Relaxed structures: Cmcm ScSi(010) on P63/mmc Mg(0001)

7 cells of ScSi(010) on 12 of Mg(0001), with [10-2] along [5-4-10]; the film is strained by +0.9% and −0.5% in the plane and +0.1% along its normal. The learned potential PET-MAD placed the film on the substrate, for up to three pairs of terminations. DFT then relaxed up to 6 Å on each side of the interface, with the rest of the substrate held and the rest of the film rigid, and the same atoms of each slab alone.

The interface (60 Mg, 42 Sc and 42 Si atoms), relaxed in r2SCAN+rVV10:
144
Lattice="-1.5709 8.1625 0 -12.567 0 0 0 0 40.32" pbc="T T F"
Mg -10.996 0.907 7.386
Mg -7.854 0.907 7.386
Mg -4.712 0.907 7.386
Mg -1.571 0.907 7.386
Mg -12.567 3.628 7.386
Mg -9.425 3.628 7.386
Mg -6.283 3.628 7.386
Mg -3.142 3.628 7.386
Mg -10.996 6.349 7.386
Mg -7.854 6.349 7.386
Mg -4.713 6.349 7.386
Mg -1.571 6.349 7.386
Mg -12.566 1.813 10.002
Mg -9.424 1.813 10.002
Mg -6.282 1.813 10.002
Mg -3.14 1.813 10.002
Mg -10.995 4.534 10.002
Mg -7.853 4.534 10.002
Mg -4.711 4.534 10.002
Mg -1.57 4.534 10.002
Mg -12.566 7.255 10.002
Mg -9.424 7.255 10.002
Mg -6.282 7.255 10.002
Mg -3.14 7.255 10.002
Mg -10.996 0.907 12.6
Mg -7.854 0.907 12.6
Mg -4.713 0.907 12.6
Mg -1.571 0.907 12.6
Mg -12.567 3.628 12.6
Mg -9.425 3.628 12.6
Mg -6.284 3.628 12.6
Mg -3.142 3.628 12.6
Mg -10.996 6.349 12.6
Mg -7.854 6.349 12.6
Mg -4.713 6.349 12.6
Mg -1.571 6.349 12.6
Mg -9.401 1.801 15.085
Mg -4.717 4.496 15.133
Mg -7.806 4.58 15.139
Mg -3.094 7.268 15.104
Mg -3.216 1.841 15.226
Mg -12.537 1.874 15.167
Mg -11.046 4.572 15.221
Mg -12.601 7.203 15.178
Mg -6.301 7.316 15.187
Mg -6.333 1.79 15.311
Mg -9.51 7.269 15.3
Mg -1.63 4.52 15.413
Mg -1.548 0.919 17.538
Mg -9.345 3.603 17.48
Mg -4.607 6.328 17.491
Mg -10.864 0.853 17.582
Mg -7.829 6.311 17.732
Mg -6.245 3.718 17.906
Mg -12.417 3.393 18.159
Mg -4.604 0.71 18.318
Mg -1.621 6.519 18.264
Mg -7.857 0.992 18.368
Mg -3.118 3.613 18.407
Mg -10.958 6.208 18.381
Sc -9.511 3.661 20.52
Sc -4.566 5.965 20.529
Sc -10.621 0.141 20.579
Sc -1.884 1.34 20.557
Sc -5.682 2.473 20.649
Sc -8.394 7.168 20.625
Sc -13.328 4.828 20.673
Si -4.337 0.156 21.127
Si -8.162 1.324 21.149
Si -11.973 2.499 21.08
Si -7.034 4.818 21.063
Si -2.102 7.152 21.104
Si -3.221 3.654 21.174
Si -10.85 5.992 21.162
Si -12.533 0.746 22.705
Si -3.779 1.895 22.743
Si -7.595 3.087 22.718
Si -11.411 4.226 22.729
Si -2.661 5.417 22.738
Si -6.473 6.557 22.71
Si -10.291 7.74 22.745
Sc -6.249 0.739 23.308
Sc -10.066 1.911 23.285
Sc -1.31 3.07 23.305
Sc -5.13 4.241 23.299
Sc -8.94 5.403 23.293
Sc -12.76 6.578 23.306
Sc -4.005 7.736 23.284
Sc -12.533 0.744 25.488
Sc -3.781 1.91 25.488
Sc -7.596 3.076 25.488
Sc -11.411 4.242 25.488
Sc -2.659 5.408 25.488
Sc -6.474 6.574 25.488
Sc -10.289 7.74 25.488
Si -6.25 0.744 26.067
Si -10.065 1.91 26.067
Si -1.313 3.076 26.067
Si -5.128 4.242 26.067
Si -8.943 5.408 26.067
Si -12.758 6.574 26.067
Si -4.006 7.74 26.067
Si -10.626 0.161 27.664
Si -1.874 1.327 27.664
Si -5.689 2.493 27.664
Si -9.504 3.659 27.664
Si -13.319 4.825 27.664
Si -4.567 5.991 27.664
Si -8.382 7.157 27.664
Sc -4.342 0.161 28.243
Sc -8.157 1.327 28.243
Sc -11.972 2.493 28.243
Sc -3.22 3.659 28.243
Sc -7.035 4.825 28.243
Sc -10.85 5.991 28.243
Sc -2.098 7.157 28.243
Sc -10.627 0.16 30.398
Sc -1.875 1.326 30.398
Sc -5.69 2.492 30.398
Sc -9.505 3.658 30.398
Sc -13.32 4.824 30.398
Sc -4.568 5.99 30.398
Sc -8.383 7.157 30.398
Si -4.344 0.162 30.995
Si -8.159 1.328 30.995
Si -11.974 2.494 30.995
Si -3.222 3.66 30.995
Si -7.037 4.826 30.995
Si -10.852 5.992 30.995
Si -2.1 7.158 30.995
Si -12.535 0.746 32.584
Si -3.783 1.912 32.584
Si -7.598 3.078 32.584
Si -11.413 4.244 32.584
Si -2.661 5.41 32.584
Si -6.476 6.576 32.584
Si -10.291 7.742 32.584
Sc -6.251 0.746 33.035
Sc -10.066 1.913 33.035
Sc -1.314 3.079 33.035
Sc -5.129 4.245 33.035
Sc -8.944 5.411 33.035
Sc -12.759 6.577 33.035
Sc -4.007 7.743 33.035

The strained slab of Cmcm ScSi(010) alone (42 Sc and 42 Si atoms), relaxed in r2SCAN+rVV10:
84
Lattice="-1.5709 8.1625 0 -12.567 0 0 0 0 25.6" pbc="T T F"
Sc -10.627 0.157 6.61
Sc -1.875 1.323 6.611
Sc -5.69 2.489 6.61
Sc -9.505 3.655 6.61
Sc -13.32 4.822 6.61
Sc -4.568 5.987 6.61
Sc -8.383 7.154 6.611
Si -4.344 0.157 7.007
Si -8.159 1.323 7.007
Si -11.974 2.489 7.007
Si -3.222 3.655 7.007
Si -7.037 4.821 7.007
Si -10.852 5.987 7.007
Si -2.1 7.153 7.007
Si -12.535 0.74 8.667
Si -3.783 1.906 8.667
Si -7.598 3.072 8.667
Si -11.413 4.238 8.667
Si -2.661 5.404 8.667
Si -6.476 6.57 8.667
Si -10.291 7.736 8.667
Sc -6.251 0.74 9.23
Sc -10.066 1.906 9.23
Sc -1.314 3.072 9.23
Sc -5.129 4.238 9.23
Sc -8.944 5.404 9.23
Sc -12.759 6.571 9.23
Sc -4.007 7.737 9.23
Sc -12.535 0.739 11.423
Sc -3.783 1.905 11.423
Sc -7.598 3.071 11.423
Sc -11.413 4.237 11.423
Sc -2.66 5.404 11.423
Sc -6.476 6.57 11.423
Sc -10.29 7.736 11.423
Si -6.251 0.739 12.002
Si -10.066 1.905 12.002
Si -1.314 3.071 12.002
Si -5.129 4.237 12.002
Si -8.944 5.404 12.002
Si -12.759 6.57 12.002
Si -4.007 7.736 12.002
Si -10.627 0.156 13.598
Si -1.875 1.322 13.598
Si -5.69 2.488 13.598
Si -9.505 3.654 13.598
Si -13.32 4.821 13.598
Si -4.568 5.987 13.598
Si -8.383 7.153 13.598
Sc -4.344 0.156 14.178
Sc -8.159 1.322 14.178
Sc -11.974 2.488 14.178
Sc -3.222 3.654 14.178
Sc -7.037 4.821 14.178
Sc -10.851 5.987 14.178
Sc -2.099 7.153 14.178
Sc -10.628 0.155 16.333
Sc -1.876 1.321 16.333
Sc -5.691 2.487 16.333
Sc -9.506 3.654 16.333
Sc -13.321 4.82 16.333
Sc -4.569 5.986 16.333
Sc -8.384 7.152 16.333
Si -4.346 0.157 16.93
Si -8.161 1.323 16.93
Si -11.975 2.489 16.93
Si -3.224 3.655 16.93
Si -7.038 4.821 16.93
Si -10.853 5.987 16.93
Si -2.101 7.153 16.93
Si -12.536 0.741 18.518
Si -3.784 1.907 18.518
Si -7.599 3.073 18.518
Si -11.414 4.239 18.518
Si -2.662 5.405 18.518
Si -6.477 6.571 18.518
Si -10.292 7.737 18.518
Sc -6.253 0.742 18.969
Sc -10.068 1.908 18.969
Sc -1.316 3.074 18.969
Sc -5.131 4.24 18.969
Sc -8.946 5.406 18.969
Sc -12.761 6.572 18.969
Sc -4.009 7.738 18.969
